Relaxed surfaces of YAsF14B2 (P21/m)

Miller indices refer to the conventional cell with roughly a = 9.4 Å, b = 5.7 Å, c = 9.4 Å, beta = 120.0°. A slab's termination, or an adsorbate's site, needn't be the most stable one. Unless it was free, the lattice is the bulk crystal's, which may come from another functional.

A (20-1) slab (6 As, 12 B, 84 F and 6 Y atoms), relaxed in r2SCAN:
108
Lattice="5.6004 0 0 0 16.0593 0 0 0 31.6777" pbc="T T F"
F 1.4 3.23 7.72
F 4.2 0.33 8.282
F 4.2 11.38 8.608
B 1.4 2.788 8.971
F 1.4 1.453 9.19
B 4.2 0.012 9.569
F 0.219 3.349 9.688
F 2.582 3.349 9.688
F 1.4 6.013 9.845
F 3.046 15.299 9.938
F 5.355 15.299 9.938
F 2.918 12.728 10.168
F 5.482 12.728 10.168
As 4.2 11.368 10.301
F 4.2 1.164 10.423
F 2.935 10.258 10.444
F 5.466 10.258 10.444
Y 1.4 14.108 11.057
Y 4.2 3.321 11.227
As 1.4 6.322 11.512
F 0.143 7.446 11.465
F 2.658 7.446 11.465
F 0.155 5.006 11.715
F 2.646 5.006 11.715
F 1.4 0.233 11.814
F 4.2 11.754 11.973
F 0.261 2.176 12.246
F 2.539 2.176 12.246
F 1.4 12.243 12.475
B 1.4 1.394 12.628
F 3.061 14.301 12.577
F 5.339 14.301 12.577
F 4.2 9.242 13.074
F 1.4 6.378 13.293
B 4.2 14.715 13.337
F 4.2 3.841 13.508
F 1.4 10.174 13.474
F 4.2 16.04 13.527
B 1.4 11.494 13.671
F 1.4 1.112 13.923
B 4.2 8.823 14.329
F 0.253 11.905 14.436
F 2.548 11.905 14.436
F 4.2 13.976 14.539
F 3.06 8.009 14.636
F 5.341 8.009 14.636
F 1.4 14.553 14.738
F 2.992 5.308 15.011
F 5.408 5.308 15.011
As 4.2 3.997 15.285
F 4.2 9.895 15.271
F 2.939 2.887 15.394
F 5.461 2.887 15.394
Y 1.4 6.848 15.667
Y 4.2 12.109 16.011
F 0.139 0.011 16.284
F 2.661 0.011 16.284
F 1.4 9.062 16.407
As 1.4 14.96 16.392
F 0.192 13.649 16.667
F 2.608 13.649 16.667
F 4.2 4.404 16.94
F 0.259 10.948 17.041
F 2.541 10.948 17.041
F 1.4 4.981 17.139
F 3.053 7.052 17.242
F 5.348 7.052 17.242
B 1.4 10.134 17.349
F 4.2 1.785 17.755
B 4.2 7.462 18.006
F 1.4 2.917 18.15
F 4.2 8.783 18.204
F 1.4 15.116 18.17
B 1.4 4.241 18.34
F 4.2 12.579 18.385
F 1.4 9.715 18.603
B 4.2 1.504 19.049
F 0.261 4.655 19.1
F 2.539 4.655 19.1
F 4.2 6.714 19.202
F 3.061 0.722 19.432
F 5.339 0.722 19.432
F 1.4 7.203 19.704
F 4.2 2.664 19.864
F 2.955 13.951 19.962
F 5.446 13.951 19.962
F 2.943 11.511 20.213
F 5.458 11.511 20.213
As 4.2 12.635 20.165
Y 1.4 15.636 20.451
Y 4.2 4.848 20.62
F 0.135 8.699 21.234
F 2.665 8.699 21.234
F 1.4 1.734 21.255
As 1.4 7.589 21.376
F 0.118 6.229 21.51
F 2.682 6.229 21.51
F 0.245 3.657 21.74
F 2.555 3.657 21.74
F 4.2 12.944 21.832
F 3.019 15.607 21.99
F 5.382 15.607 21.99
B 1.4 2.886 22.109
F 4.2 1.444 22.488
B 4.2 0.109 22.706
F 1.4 7.577 23.07
F 1.4 2.568 23.396
F 4.2 15.727 23.958

A (30-1) slab (8 As, 16 B, 112 F and 8 Y atoms), relaxed in r2SCAN:
144
Lattice="5.6004 0 0 0 25.27 0 0 0 32.1554" pbc="T T F"
F 1.4 3.529 7.766
F 4.2 0.815 8.833
B 1.4 3.327 9.078
F 1.4 6.69 9.362
F 1.4 2.054 9.538
F 0.219 4.011 9.679
F 2.581 4.011 9.679
F 4.2 21.195 10.052
B 4.2 0.717 10.155
F 3.046 0.02 10.65
F 5.354 0.02 10.65
F 0.144 8.373 10.722
F 2.656 8.373 10.722
F 4.2 1.997 10.804
F 1.4 13.019 10.932
As 1.4 7.269 10.954
Y 4.2 4.26 11.201
F 2.917 22.804 11.339
F 5.484 22.804 11.339
F 0.153 6.007 11.37
F 2.648 6.007 11.37
As 4.2 21.494 11.718
F 4.2 10.501 12.017
Y 1.4 24.325 11.967
F 2.936 20.427 12.062
F 5.465 20.427 12.062
B 1.4 12.674 12.214
F 1.4 1.337 12.321
F 0.261 3.325 12.412
F 2.539 3.325 12.412
F 1.4 15.975 12.377
F 1.4 11.362 12.535
F 1.4 7.611 12.699
B 1.4 2.621 12.924
F 0.219 13.293 12.886
F 2.581 13.293 12.886
B 4.2 10.207 13.307
F 4.2 22.181 13.291
F 4.2 5.178 13.352
F 3.061 24.79 13.427
F 5.339 24.79 13.427
F 3.062 9.437 13.712
F 5.338 9.437 13.712
F 0.148 17.721 13.675
F 2.653 17.721 13.675
F 1.4 22.751 13.698
As 1.4 16.622 13.941
B 4.2 0.059 14.107
F 4.2 1.397 14.065
F 4.2 11.377 14.133
F 1.4 2.566 14.248
Y 4.2 13.645 14.39
F 0.155 15.392 14.423
F 2.645 15.392 14.423
F 2.991 6.874 14.585
F 5.41 6.874 14.585
F 4.2 19.895 14.756
Y 1.4 8.508 14.951
F 1.4 20.886 15.037
B 1.4 22.222 15.006
As 4.2 5.632 15.079
F 2.94 4.555 15.376
F 5.46 4.555 15.376
F 1.4 10.804 15.355
F 4.2 24.807 15.417
F 1.4 0.148 15.517
F 0.264 12.78 15.646
F 2.536 12.78 15.646
F 1.4 17.032 15.688
F 0.255 22.758 15.689
F 2.545 22.758 15.689
B 1.4 12.025 16.09
B 4.2 19.71 16.065
F 3.055 8.977 16.466
F 5.346 8.977 16.466
F 4.2 14.704 16.467
F 3.064 18.955 16.509
F 5.337 18.955 16.509
F 4.2 6.317 16.638
F 1.4 6.928 16.739
F 0.14 1.91 16.78
F 2.66 1.91 16.78
F 4.2 20.931 16.8
As 1.4 0.834 17.076
B 4.2 9.513 17.15
F 4.2 10.849 17.118
Y 4.2 23.227 17.204
F 1.4 11.841 17.4
F 0.19 24.861 17.571
F 2.61 24.861 17.571
F 2.955 16.343 17.733
F 5.446 16.343 17.733
Y 1.4 18.091 17.766
F 4.2 3.899 17.908
B 1.4 6.407 18.049
F 1.4 20.359 18.023
F 1.4 5.069 18.09
As 4.2 15.113 18.215
F 0.262 22.299 18.444
F 2.538 22.299 18.444
F 4.2 8.984 18.457
F 2.948 14.014 18.48
F 5.453 14.014 18.48
F 0.261 6.945 18.728
F 2.539 6.945 18.728
F 1.4 1.288 18.803
B 1.4 21.528 18.849
F 1.4 9.554 18.864
B 4.2 3.845 19.231
F 3.019 18.442 19.27
F 5.381 18.442 19.27
F 4.2 24.124 19.456
F 4.2 20.373 19.62
F 3.061 3.14 19.743
F 5.339 3.14 19.743
F 4.2 5.128 19.834
F 4.2 15.76 19.778
B 4.2 19.062 19.942
F 0.136 11.308 20.093
F 2.665 11.308 20.093
F 1.4 21.235 20.138
Y 4.2 7.41 20.188
As 1.4 10.242 20.437
F 2.953 0.459 20.786
F 5.448 0.459 20.786
F 0.117 8.931 20.816
F 2.683 8.931 20.816
Y 1.4 2.205 20.955
F 4.2 18.716 21.223
As 4.2 24.466 21.201
F 1.4 4.468 21.352
F 2.944 23.362 21.433
F 5.457 23.362 21.433
F 0.246 6.445 21.505
F 2.554 6.445 21.505
B 1.4 5.748 22
F 1.4 10.54 22.104
F 3.019 2.454 22.477
F 5.381 2.454 22.477
F 4.2 4.411 22.618
F 4.2 25.045 22.794
B 4.2 3.138 23.077
F 1.4 5.65 23.322
F 4.2 2.936 24.389
